Relaxed structures from a DFT study of a vacancy of O in Y2O3 (Ia-3)

They can include metastable forms and reference structures, such as a clean host or a free molecule. Learned potentials proposed many of the starting structures, and made any amorphous part.

A periodic cell (O95Y64, charge +2), relaxed in HSE06:
159
Lattice="0 -10.5872 -10.5872 10.5872 0 10.5872 -10.5872 -10.5872 0" pbc="T T T"
O -1.612 -11.86 -9.431
O -4.135 -14.271 -9.313
O -6.574 -17.003 -8.952
Y -4.936 -15.887 -7.959
Y -2.627 -13.239 -7.974
Y -7.947 -18.534 -7.93
Y -0.347 -10.585 -7.941
O -6.529 -14.529 -6.875
O 1.261 -9.427 -6.893
O -4.184 -11.801 -6.836
O -6.458 -19.569 -6.563
O -4.137 -17.475 -6.566
O -1.209 -12.186 -6.566
O -8.987 -17.135 -6.451
O -3.618 -14.653 -6.454
O -1.623 -9.318 -6.456
Y -0.001 -7.945 -5.629
Y -5.079 -13.409 -5.543
Y -2.613 -16.267 -5.281
Y -7.935 -15.517 -5.298
Y -2.654 -10.924 -5.277
Y 2.647 -10.245 -5.291
Y -5.295 -18.533 -4.951
Y -0.008 -13.234 -4.949
O -3.686 -19.908 -4.138
O -6.895 -17.138 -4.148
O -1.618 -14.612 -4.128
O 1.6 -11.86 -4.129
O -3.7 -9.324 -4.12
O -1.14 -17.494 -4.028
O -6.425 -14.282 -4.024
O -4.113 -12.2 -3.992
O 1.158 -8.979 -4.022
O -1.166 -6.899 -4.023
O -4.015 -17.042 -3.69
O -9.304 -14.715 -3.718
O 1.264 -14.718 -3.686
O -1.273 -11.733 -3.696
O 4.023 -9.429 -3.684
Y -2.643 -18.531 -2.657
Y 2.643 -7.935 -2.658
Y -0.34 -5.294 -2.655
Y -5.63 -15.893 -2.637
Y -0.345 -15.88 -2.647
Y -7.918 -13.243 -2.644
Y -2.625 -13.224 -2.615
Y 2.639 -13.233 -2.641
Y -4.944 -10.584 -2.617
Y 0.345 -10.58 -2.649
Y 5.639 -10.588 -2.649
Y -2.644 -7.938 -2.639
O -1.249 -20.026 -1.624
O 1.274 -17.037 -1.603
O -4.02 -14.719 -1.606
O -6.565 -11.749 -1.607
O 4.025 -11.744 -1.564
O -1.271 -9.426 -1.602
O 1.271 -6.447 -1.605
O -1.156 -14.28 -1.269
O -9.428 -12.194 -1.308
O 1.154 -12.181 -1.256
O -4.14 -8.975 -1.258
O 6.472 -8.984 -1.281
O 4.138 -6.893 -1.278
O -1.155 -3.691 -1.277
O -1.603 -17.157 -1.162
O -6.899 -14.612 -1.167
O 6.904 -11.86 -1.157
O 1.61 -9.314 -1.153
O -1.605 -6.559 -1.16
O 3.691 -14.606 -1.136
O -3.689 -11.851 -1.144
Y 0.003 -18.525 -0.347
Y -5.293 -13.236 -0.339
Y 5.305 -13.237 -0.347
Y -0.002 -7.94 -0.349
Y 2.653 -16.25 -0.017
Y -2.652 -15.54 -0.002
Y -7.935 -10.93 0.003
Y 2.637 -10.918 -0.007
Y -2.648 -10.231 0.007
Y 7.976 -10.244 -0.038
Y 2.646 -5.64 -0.003
Y -2.64 -4.947 -0.012
Y -0.049 -13.22 0.324
Y 5.312 -7.902 0.303
Y 0.009 -2.651 0.335
Y -5.29 -7.942 0.359
O 1.576 -14.634 1.108
O 3.732 -9.304 1.13
O -1.607 -11.853 1.16
O -6.902 -9.305 1.157
O 6.902 -6.562 1.155
O -3.697 -6.548 1.168
O 1.602 -4.029 1.152
O 1.154 -17.485 1.27
O -4.14 -14.282 1.271
O -6.457 -12.187 1.269
O -1.155 -8.981 1.274
O 9.44 -8.986 1.263
O 1.179 -6.922 1.275
O 4.131 -12.18 1.37
O -1.274 -14.723 1.599
O 1.283 -11.77 1.63
O -4.026 -9.419 1.61
O 6.609 -9.42 1.566
O 4.026 -6.468 1.607
O -1.27 -4.127 1.605
O 1.262 -1.161 1.591
Y 2.568 -13.379 2.471
Y 5.073 -10.512 2.508
Y 0.311 -15.916 2.643
Y -2.661 -13.24 2.649
Y 2.649 -7.951 2.62
Y -2.651 -7.945 2.643
Y 7.965 -7.921 2.638
Y 0.359 -5.293 2.64
Y 5.632 -5.293 2.65
Y 2.647 -2.644 2.648
Y -5.642 -10.588 2.651
Y -0.357 -10.593 2.651
O -4.025 -11.748 3.692
O 1.272 -9.434 3.7
O -1.254 -6.462 3.681
O 9.307 -6.454 3.693
O 4.018 -4.135 3.691
O 1.179 -14.272 3.973
O -1.161 -12.2 4.018
O 4.14 -9.222 4.037
O 6.427 -6.936 4.011
O 1.148 -3.693 4.022
O -1.604 -9.319 4.132
O 1.631 -6.584 4.122
O 6.891 -4.036 4.136
O 3.686 -1.271 4.135
Y -0.019 -7.92 4.92
Y 5.289 -2.647 4.95
Y -2.648 -10.938 5.292
Y 7.929 -5.644 5.3
Y 2.646 -4.947 5.294
Y 2.549 -10.089 5.405
Y 0 -13.242 5.612
Y 5.307 -7.958 5.646
O 1.723 -11.872 6.321
O 3.691 -6.579 6.444
O 8.99 -4.026 6.437
O 1.154 -8.959 6.576
O 4.13 -3.689 6.573
O 6.462 -1.605 6.567
O -1.226 -11.757 6.885
O 4.011 -9.411 6.928
O 6.551 -6.467 6.891
Y 4.952 -5.286 7.935
Y 7.949 -2.649 7.932
Y 0.341 -10.589 7.96
Y 2.664 -7.911 7.981
O 6.561 -4.125 8.983
O 4.141 -6.889 9.329
O 1.605 -9.317 9.424

A periodic cell (O95Y64), relaxed in HSE06:
159
Lattice="0 -10.5872 -10.5872 10.5872 0 10.5872 -10.5872 -10.5872 0" pbc="T T T"
O -1.606 -11.857 -9.425
O -4.136 -14.273 -9.317
O -6.564 -17.041 -8.976
Y -7.943 -18.529 -7.939
Y -4.949 -15.879 -7.941
Y -2.647 -13.233 -7.94
Y -0.348 -10.586 -7.94
O -6.566 -14.724 -6.9
O -4.025 -11.745 -6.898
O 1.268 -9.429 -6.897
O -6.453 -19.571 -6.565
O -4.141 -17.484 -6.566
O -1.161 -12.19 -6.562
O -8.984 -17.151 -6.451
O -3.694 -14.606 -6.455
O -1.608 -9.316 -6.45
Y -5.291 -13.239 -5.64
Y -0.001 -7.941 -5.639
Y -2.656 -16.221 -5.295
Y -7.941 -15.535 -5.293
Y -2.65 -10.933 -5.293
Y 2.647 -10.24 -5.293
Y -5.294 -18.529 -4.946
Y -0.001 -13.232 -4.947
O -3.691 -19.909 -4.139
O -1.178 -17.462 -4.053
O -6.9 -17.152 -4.134
O -1.606 -14.606 -4.137
O 1.604 -11.854 -4.134
O -3.703 -9.317 -4.135
O -6.449 -14.279 -4.024
O -4.138 -12.192 -4.023
O 1.158 -8.981 -4.023
O -1.161 -6.901 -4.023
O -4.024 -17.047 -3.687
O -9.317 -14.72 -3.689
O 1.271 -14.717 -3.689
O -1.272 -11.742 -3.688
O 4.023 -9.429 -3.689
Y -2.627 -18.543 -2.663
Y -0.337 -15.891 -2.657
Y -5.637 -15.886 -2.646
Y -7.935 -13.237 -2.644
Y -2.643 -13.236 -2.647
Y 2.646 -13.231 -2.647
Y -4.951 -10.589 -2.646
Y 0.346 -10.586 -2.647
Y 5.641 -10.587 -2.647
Y -2.651 -7.939 -2.647
Y 2.646 -7.941 -2.647
Y -0.348 -5.293 -2.647
O -1.276 -20.038 -1.582
O 1.285 -17.027 -1.584
O -4.02 -14.724 -1.606
O -6.56 -11.748 -1.604
O 4.022 -11.742 -1.604
O -1.273 -9.428 -1.607
O 1.269 -6.451 -1.605
O -1.154 -14.281 -1.273
O -9.413 -12.215 -1.255
O 1.156 -12.19 -1.268
O -4.142 -8.983 -1.271
O 6.455 -8.981 -1.273
O 4.133 -6.901 -1.268
O -1.16 -3.689 -1.269
O -1.596 -17.16 -1.171
O -6.894 -14.615 -1.157
O 3.688 -14.605 -1.157
O -3.689 -11.855 -1.161
O 6.895 -11.859 -1.158
O 1.603 -9.317 -1.159
O -1.608 -6.563 -1.159
Y 0.004 -18.531 -0.355
Y -5.29 -13.237 -0.347
Y 5.292 -13.231 -0.345
Y -0.001 -7.94 -0.349
Y 2.649 -16.216 0.013
Y -2.642 -15.54 -0.006
Y -7.938 -10.939 -0.002
Y 2.644 -10.932 0
Y -2.647 -10.24 -0.001
Y 7.933 -10.244 0.007
Y 2.647 -5.643 0.001
Y -2.648 -4.946 0.001
Y -0.003 -13.233 0.346
Y 5.294 -7.941 0.345
Y -5.292 -7.941 0.353
Y -0.001 -2.651 0.353
O 1.602 -14.608 1.162
O -1.605 -11.855 1.16
O -6.904 -9.317 1.154
O 3.686 -9.317 1.161
O -3.693 -6.561 1.155
O 6.9 -6.564 1.157
O 1.605 -4.027 1.161
O 1.158 -17.487 1.272
O -4.132 -14.278 1.268
O -6.452 -12.193 1.269
O 4.133 -12.192 1.27
O -1.158 -8.982 1.267
O 9.43 -8.979 1.273
O 1.16 -6.903 1.269
O -1.27 -14.723 1.603
O 1.27 -11.741 1.611
O -4.027 -9.428 1.601
O 6.56 -9.427 1.608
O 4.023 -6.456 1.609
O -1.272 -4.133 1.605
O 1.27 -1.158 1.606
Y 0.344 -15.883 2.648
Y -2.647 -13.234 2.647
Y 2.644 -13.238 2.644
Y -5.641 -10.589 2.648
Y 4.95 -10.588 2.641
Y -2.652 -7.937 2.641
Y 7.941 -7.94 2.647
Y 0.347 -5.292 2.644
Y 5.64 -5.293 2.646
Y 2.647 -2.649 2.649
Y -0.349 -10.583 2.652
Y 2.644 -7.941 2.653
O -4.022 -11.744 3.689
O 1.266 -9.424 3.726
O 9.315 -6.452 3.689
O -1.282 -6.443 3.677
O 4.022 -4.139 3.691
O 1.158 -14.275 4.025
O -1.158 -12.192 4.024
O 4.138 -8.993 4.023
O 6.448 -6.9 4.024
O 1.158 -3.688 4.025
O 3.689 -11.866 4.132
O -1.617 -9.308 4.116
O 1.593 -6.56 4.124
O 6.898 -4.024 4.134
O 3.688 -1.27 4.134
Y -0.028 -7.923 4.935
Y 5.293 -2.646 4.946
Y -2.637 -10.929 5.297
Y 2.666 -10.271 5.279
Y 7.94 -5.642 5.294
Y 2.64 -4.955 5.299
Y 0.001 -13.233 5.641
Y 5.287 -7.938 5.639
O 1.604 -11.844 6.466
O 3.701 -6.555 6.465
O 8.983 -4.029 6.45
O 4.134 -3.684 6.564
O 6.452 -1.605 6.562
O -1.278 -11.771 6.907
O 3.99 -9.427 6.901
O 6.564 -6.45 6.899
Y 4.952 -5.283 7.94
Y 7.932 -2.655 7.939
Y 0.297 -10.637 7.982
Y 2.678 -7.915 7.977
O 6.563 -4.135 8.986
O 4.146 -6.886 9.326
O 1.603 -9.324 9.394

A periodic cell (O95Y64, charge +2), relaxed in DD-r2SCAN (26.7% exact exchange):
159
Lattice="0 -10.5661 -10.5661 10.5661 0 10.5661 -10.5661 -10.5661 0" pbc="T T T"
O -1.61 -11.836 -9.411
O -4.128 -14.241 -9.293
O -6.563 -16.968 -8.933
Y -2.624 -13.212 -7.955
Y -7.932 -18.497 -7.914
Y -4.929 -15.853 -7.94
Y -0.345 -10.564 -7.924
O -6.515 -14.501 -6.86
O 1.258 -9.408 -6.879
O -4.175 -11.777 -6.822
O -4.129 -17.44 -6.551
O -1.207 -12.161 -6.551
O -6.446 -19.529 -6.549
O -8.97 -17.101 -6.437
O -3.612 -14.623 -6.441
O -1.621 -9.299 -6.443
Y -0.002 -7.929 -5.616
Y -5.071 -13.381 -5.526
Y -2.608 -16.232 -5.27
Y -7.92 -15.489 -5.286
Y -2.649 -10.899 -5.265
Y 2.641 -10.226 -5.279
Y -5.284 -18.496 -4.942
Y -0.009 -13.207 -4.941
O -3.678 -19.868 -4.129
O -6.881 -17.104 -4.139
O -1.617 -14.581 -4.119
O 1.596 -11.836 -4.12
O -3.693 -9.305 -4.111
O -1.137 -17.459 -4.019
O -6.414 -14.254 -4.014
O -4.106 -12.173 -3.982
O 1.155 -8.96 -4.013
O -1.165 -6.885 -4.014
O -4.007 -17.008 -3.682
O -9.287 -14.687 -3.709
O 1.261 -14.688 -3.678
O -1.271 -11.709 -3.687
O 4.015 -9.41 -3.676
Y -2.637 -18.494 -2.651
Y 2.637 -7.919 -2.651
Y -5.617 -15.862 -2.63
Y -0.343 -15.848 -2.64
Y -7.905 -13.219 -2.636
Y -2.619 -13.196 -2.608
Y 2.634 -13.206 -2.635
Y -4.937 -10.562 -2.61
Y 0.342 -10.559 -2.643
Y 5.625 -10.566 -2.643
Y -2.64 -7.922 -2.632
Y -0.338 -5.284 -2.648
O -1.246 -19.985 -1.622
O 1.27 -17.004 -1.601
O -4.012 -14.688 -1.603
O -6.553 -11.726 -1.604
O 4.017 -11.72 -1.561
O -1.269 -9.407 -1.597
O 1.268 -6.433 -1.6
O -1.154 -14.251 -1.265
O -9.409 -12.171 -1.303
O 1.152 -12.157 -1.253
O -4.133 -8.955 -1.254
O 6.459 -8.965 -1.277
O 4.129 -6.881 -1.275
O -1.153 -3.683 -1.273
O -1.6 -17.123 -1.159
O -6.885 -14.584 -1.163
O 6.889 -11.836 -1.154
O -1.603 -6.546 -1.156
O 3.682 -14.576 -1.133
O -3.682 -11.827 -1.14
O 1.606 -9.295 -1.15
Y 0.003 -18.488 -0.345
Y -5.283 -13.209 -0.336
Y 5.293 -13.21 -0.344
Y -0.002 -7.923 -0.345
Y 2.646 -16.215 -0.016
Y -2.647 -15.51 -0.002
Y -7.921 -10.907 0.004
Y 2.632 -10.894 -0.005
Y -2.644 -10.211 0.009
Y 7.961 -10.225 -0.038
Y 2.641 -5.628 -0.002
Y -2.636 -4.939 -0.009
Y -0.048 -13.193 0.324
Y 5.303 -7.887 0.301
Y 0.008 -2.646 0.335
Y -5.28 -7.924 0.358
O 1.571 -14.605 1.107
O 3.725 -9.287 1.129
O -1.604 -11.828 1.159
O -6.89 -9.286 1.155
O -3.69 -6.534 1.168
O 6.889 -6.547 1.153
O 1.599 -4.021 1.151
O 1.151 -17.45 1.268
O -4.132 -14.253 1.268
O -6.445 -12.163 1.267
O -1.153 -8.962 1.273
O 9.422 -8.968 1.26
O 1.177 -6.909 1.274
O 4.123 -12.157 1.367
O -1.272 -14.693 1.598
O 1.281 -11.746 1.628
O -4.019 -9.4 1.609
O 6.598 -9.399 1.562
O 4.019 -6.456 1.605
O -1.268 -4.12 1.603
O 1.259 -1.158 1.59
Y 2.565 -13.35 2.469
Y 5.066 -10.493 2.503
Y 0.308 -15.883 2.637
Y -2.656 -13.213 2.644
Y -5.629 -10.567 2.647
Y -0.355 -10.571 2.646
Y -2.646 -7.928 2.64
Y 2.646 -7.936 2.617
Y 7.95 -7.904 2.631
Y 0.356 -5.283 2.635
Y 5.619 -5.282 2.644
Y 2.641 -2.639 2.643
O -4.018 -11.724 3.685
O 1.272 -9.417 3.693
O -1.252 -6.449 3.675
O 9.288 -6.441 3.687
O 4.01 -4.127 3.684
O 1.178 -14.243 3.967
O -1.159 -12.175 4.01
O 4.133 -9.201 4.029
O 6.414 -6.922 4.003
O 1.145 -3.686 4.015
O -1.6 -9.3 4.125
O 1.628 -6.571 4.115
O 6.877 -4.027 4.129
O 3.677 -1.269 4.128
Y -0.018 -7.905 4.914
Y 5.278 -2.641 4.943
Y -2.643 -10.914 5.282
Y 7.912 -5.631 5.29
Y 2.64 -4.938 5.285
Y 2.547 -10.073 5.392
Y -0.001 -13.218 5.6
Y 5.295 -7.942 5.632
O 1.718 -11.85 6.311
O 3.682 -6.566 6.431
O 8.971 -4.018 6.425
O 1.152 -8.942 6.563
O 4.121 -3.682 6.56
O 6.448 -1.602 6.555
O -1.225 -11.734 6.872
O 4.003 -9.394 6.913
O 6.536 -6.454 6.878
Y 0.34 -10.57 7.942
Y 4.943 -5.275 7.92
Y 7.933 -2.644 7.917
Y 2.657 -7.896 7.964
O 6.547 -4.117 8.966
O 4.132 -6.875 9.311
O 1.603 -9.299 9.404

A periodic cell (O95Y64), relaxed in DD-r2SCAN (26.7% exact exchange):
159
Lattice="0 -10.5661 -10.5661 10.5661 0 10.5661 -10.5661 -10.5661 0" pbc="T T T"
O -1.603 -11.834 -9.406
O -4.128 -14.245 -9.298
O -6.551 -17.007 -8.958
Y -7.927 -18.492 -7.923
Y -4.94 -15.848 -7.925
Y -2.642 -13.206 -7.924
Y -0.345 -10.565 -7.923
O -6.552 -14.694 -6.886
O -4.017 -11.722 -6.884
O 1.266 -9.41 -6.883
O -6.44 -19.532 -6.551
O -4.133 -17.449 -6.552
O -1.159 -12.167 -6.549
O -8.966 -17.117 -6.438
O -3.686 -14.577 -6.442
O -1.605 -9.298 -6.437
Y -5.28 -13.213 -5.627
Y -0.001 -7.925 -5.626
Y -2.651 -16.187 -5.284
Y -7.924 -15.506 -5.282
Y -2.644 -10.909 -5.282
Y 2.642 -10.222 -5.282
Y -5.283 -18.492 -4.938
Y -0.001 -13.206 -4.939
O -3.682 -19.869 -4.13
O -6.886 -17.117 -4.126
O -1.603 -14.576 -4.128
O 1.601 -11.831 -4.125
O -3.694 -9.299 -4.126
O -1.176 -17.427 -4.045
O -6.436 -14.251 -4.016
O -4.13 -12.168 -4.015
O 1.156 -8.963 -4.015
O -1.158 -6.888 -4.015
O -4.016 -17.013 -3.678
O -9.298 -14.691 -3.681
O 1.268 -14.689 -3.681
O -1.269 -11.719 -3.68
O 4.015 -9.41 -3.681
Y -2.623 -18.506 -2.656
Y -0.335 -15.859 -2.651
Y -5.624 -15.855 -2.64
Y -7.919 -13.211 -2.639
Y -2.638 -13.209 -2.642
Y 2.641 -13.205 -2.641
Y -4.943 -10.568 -2.64
Y 0.343 -10.565 -2.642
Y 5.628 -10.566 -2.641
Y -2.645 -7.924 -2.641
Y 2.641 -7.925 -2.642
Y -0.345 -5.283 -2.641
O -1.273 -19.997 -1.578
O 1.282 -16.994 -1.582
O -4.012 -14.695 -1.603
O -6.546 -11.725 -1.601
O 4.014 -11.719 -1.601
O -1.27 -9.409 -1.604
O 1.267 -6.439 -1.602
O -1.152 -14.253 -1.27
O -9.393 -12.19 -1.253
O 1.154 -12.166 -1.265
O -4.133 -8.964 -1.268
O 6.443 -8.963 -1.27
O 4.125 -6.887 -1.266
O -1.157 -3.681 -1.266
O -1.593 -17.125 -1.168
O -6.88 -14.586 -1.154
O 3.681 -14.577 -1.154
O -3.681 -11.832 -1.159
O 6.882 -11.835 -1.155
O 1.601 -9.299 -1.157
O -1.604 -6.55 -1.156
Y 0.004 -18.495 -0.351
Y -5.279 -13.211 -0.344
Y 5.282 -13.205 -0.343
Y -0.001 -7.924 -0.346
Y 2.644 -16.183 0.012
Y -2.637 -15.511 -0.005
Y -7.922 -10.915 -0.002
Y 2.639 -10.909 0
Y -2.642 -10.222 -0.001
Y 7.918 -10.225 0.007
Y 2.642 -5.63 0.001
Y -2.642 -4.937 0.001
Y -0.003 -13.207 0.344
Y 5.284 -7.925 0.343
Y -5.281 -7.925 0.351
Y -0.001 -2.646 0.351
O 1.599 -14.579 1.16
O -1.602 -11.832 1.158
O -6.889 -9.298 1.153
O 3.679 -9.299 1.158
O 6.887 -6.551 1.155
O -3.685 -6.547 1.153
O 1.603 -4.019 1.159
O 1.156 -17.453 1.269
O -4.123 -14.249 1.266
O -6.439 -12.169 1.267
O 4.125 -12.168 1.267
O -1.156 -8.964 1.265
O 9.411 -8.961 1.27
O 1.157 -6.89 1.267
O -1.267 -14.694 1.6
O 1.267 -11.718 1.607
O -4.019 -9.409 1.599
O 6.547 -9.408 1.605
O 4.016 -6.443 1.606
O -1.269 -4.125 1.602
O 1.268 -1.155 1.604
Y 0.342 -15.851 2.643
Y -2.641 -13.208 2.642
Y 2.639 -13.212 2.639
Y -5.627 -10.567 2.643
Y -0.346 -10.562 2.647
Y 4.942 -10.567 2.636
Y -2.646 -7.921 2.636
Y 2.64 -7.925 2.648
Y 7.925 -7.924 2.642
Y 0.345 -5.282 2.64
Y 5.628 -5.283 2.641
Y 2.642 -2.643 2.644
O -4.013 -11.721 3.682
O 1.264 -9.405 3.716
O -1.279 -6.43 3.67
O 9.297 -6.44 3.682
O 4.014 -4.131 3.684
O 1.156 -14.247 4.017
O -1.155 -12.168 4.017
O 4.13 -8.974 4.015
O 6.435 -6.886 4.017
O 1.156 -3.68 4.017
O 3.682 -11.843 4.123
O -1.613 -9.29 4.108
O 1.59 -6.547 4.116
O 6.885 -4.016 4.126
O 3.681 -1.268 4.126
Y -0.026 -7.909 4.927
Y 5.283 -2.641 4.939
Y -2.632 -10.906 5.286
Y 2.66 -10.252 5.269
Y 7.924 -5.629 5.283
Y 2.636 -4.946 5.288
Y 0.001 -13.207 5.629
Y 5.277 -7.922 5.627
O 8.965 -4.021 6.438
O 1.602 -11.822 6.454
O 3.693 -6.543 6.452
O 6.439 -1.602 6.549
O 4.126 -3.677 6.551
O -1.275 -11.747 6.894
O 3.984 -9.408 6.887
O 6.551 -6.438 6.886
Y 4.944 -5.273 7.925
Y 7.917 -2.65 7.924
Y 0.297 -10.613 7.965
Y 2.672 -7.901 7.96
O 6.55 -4.127 8.968
O 4.137 -6.873 9.308
O 1.601 -9.306 9.378

A periodic cell (O95Y64, charge +2), relaxed in r2SCAN:
159
Lattice="0 -10.6089 -10.6089 10.6089 0 10.6089 -10.6089 -10.6089 0" pbc="T T T"
O -1.616 -11.886 -9.452
O -4.147 -14.299 -9.328
O -6.591 -17.036 -8.969
Y -4.951 -15.918 -7.972
Y -2.634 -13.265 -7.988
Y -0.345 -10.607 -7.956
Y -7.964 -18.572 -7.946
O -6.544 -14.563 -6.889
O -4.188 -11.823 -6.851
O 1.265 -9.449 -6.907
O -6.47 -19.608 -6.577
O -4.148 -17.51 -6.579
O -1.209 -12.21 -6.58
O -9.006 -17.173 -6.461
O -3.626 -14.68 -6.463
O -1.627 -9.335 -6.466
Y -5.094 -13.432 -5.552
Y -0.002 -7.961 -5.638
Y -2.618 -16.298 -5.291
Y -7.951 -15.552 -5.308
Y -2.66 -10.943 -5.287
Y 2.652 -10.269 -5.301
Y -5.306 -18.571 -4.963
Y -0.009 -13.261 -4.962
O -6.909 -17.176 -4.158
O -3.693 -19.947 -4.148
O -1.622 -14.64 -4.137
O 1.603 -11.885 -4.139
O -3.708 -9.341 -4.13
O -1.139 -17.531 -4.033
O -6.438 -14.312 -4.027
O -4.124 -12.223 -3.996
O 1.157 -8.996 -4.027
O -1.167 -6.913 -4.028
O -4.021 -17.075 -3.696
O -9.323 -14.749 -3.724
O 1.268 -14.749 -3.693
O -1.278 -11.754 -3.702
O 4.029 -9.45 -3.691
Y -2.648 -18.57 -2.662
Y -0.343 -15.912 -2.651
Y 0.343 -10.601 -2.653
Y 5.647 -10.609 -2.653
Y 2.648 -7.951 -2.662
Y -0.339 -5.306 -2.659
Y -5.639 -15.926 -2.641
Y -7.936 -13.273 -2.647
Y -2.631 -13.25 -2.62
Y 2.644 -13.259 -2.646
Y -4.958 -10.606 -2.621
Y -2.651 -7.954 -2.643
O -1.252 -20.069 -1.629
O 1.278 -17.071 -1.607
O -4.026 -14.75 -1.609
O -6.581 -11.772 -1.61
O 4.031 -11.766 -1.568
O -1.276 -9.447 -1.604
O 1.275 -6.458 -1.607
O -1.156 -14.309 -1.272
O -9.45 -12.221 -1.31
O 1.154 -12.206 -1.26
O -4.152 -8.992 -1.261
O 6.484 -9.002 -1.284
O 4.147 -6.909 -1.282
O -1.156 -3.699 -1.279
O -1.606 -17.194 -1.162
O -6.913 -14.641 -1.165
O 6.917 -11.886 -1.156
O 1.613 -9.33 -1.153
O -1.61 -6.574 -1.159
O 3.697 -14.634 -1.136
O -3.697 -11.877 -1.143
Y 0.004 -18.563 -0.346
Y -5.304 -13.263 -0.337
Y 5.314 -13.263 -0.343
Y -0.002 -7.956 -0.346
Y 2.658 -16.28 -0.016
Y -2.657 -15.574 -0.002
Y -7.952 -10.95 0.004
Y 2.643 -10.937 -0.005
Y -2.655 -10.254 0.008
Y 7.993 -10.268 -0.038
Y 2.651 -5.65 -0.002
Y -2.647 -4.959 -0.009
Y -0.049 -13.245 0.324
Y 5.323 -7.919 0.302
Y 0.008 -2.657 0.335
Y -5.302 -7.957 0.358
O 1.58 -14.661 1.111
O 3.739 -9.321 1.131
O -1.611 -11.878 1.161
O -6.918 -9.322 1.158
O -3.706 -6.562 1.171
O 6.917 -6.576 1.156
O 1.605 -4.036 1.154
O 1.154 -17.52 1.275
O -4.15 -14.311 1.276
O -6.469 -12.212 1.274
O -1.157 -8.998 1.28
O 9.461 -9.004 1.267
O 1.18 -6.937 1.281
O 4.142 -12.206 1.372
O -1.278 -14.754 1.604
O 1.286 -11.79 1.633
O -4.034 -9.44 1.615
O 6.625 -9.44 1.569
O 4.033 -6.479 1.611
O -1.276 -4.138 1.611
O 1.266 -1.161 1.596
Y 2.574 -13.401 2.482
Y 5.085 -10.535 2.515
Y 0.309 -15.947 2.649
Y 2.657 -7.967 2.628
Y 7.982 -7.936 2.643
Y 0.357 -5.305 2.646
Y -2.666 -13.267 2.655
Y -5.652 -10.61 2.658
Y -0.356 -10.613 2.657
Y -2.657 -7.96 2.651
Y 5.642 -5.303 2.655
Y 2.652 -2.65 2.654
O -4.032 -11.77 3.7
O 1.277 -9.455 3.706
O -1.259 -6.473 3.69
O 9.324 -6.464 3.702
O 4.024 -4.145 3.698
O 1.178 -14.302 3.982
O -1.161 -12.225 4.025
O 4.152 -9.233 4.043
O 6.439 -6.949 4.018
O 1.148 -3.7 4.03
O -1.607 -9.336 4.144
O 1.635 -6.598 4.133
O 6.905 -4.041 4.147
O 3.692 -1.276 4.147
Y -0.017 -7.938 4.933
Y 5.3 -2.652 4.964
Y -2.653 -10.958 5.304
Y 7.944 -5.653 5.312
Y 2.651 -4.959 5.306
Y 2.557 -10.119 5.412
Y -0.001 -13.272 5.622
Y 5.316 -7.975 5.653
O 1.724 -11.901 6.337
O 9.006 -4.033 6.45
O 3.698 -6.594 6.456
O 1.158 -8.98 6.589
O 4.14 -3.696 6.589
O 6.473 -1.609 6.583
O -1.232 -11.781 6.901
O 4.019 -9.435 6.941
O 6.565 -6.478 6.906
Y 7.964 -2.655 7.95
Y 0.341 -10.613 7.974
Y 2.67 -7.929 7.996
Y 4.964 -5.296 7.952
O 6.575 -4.136 9.003
O 4.151 -6.903 9.347
O 1.609 -9.335 9.444
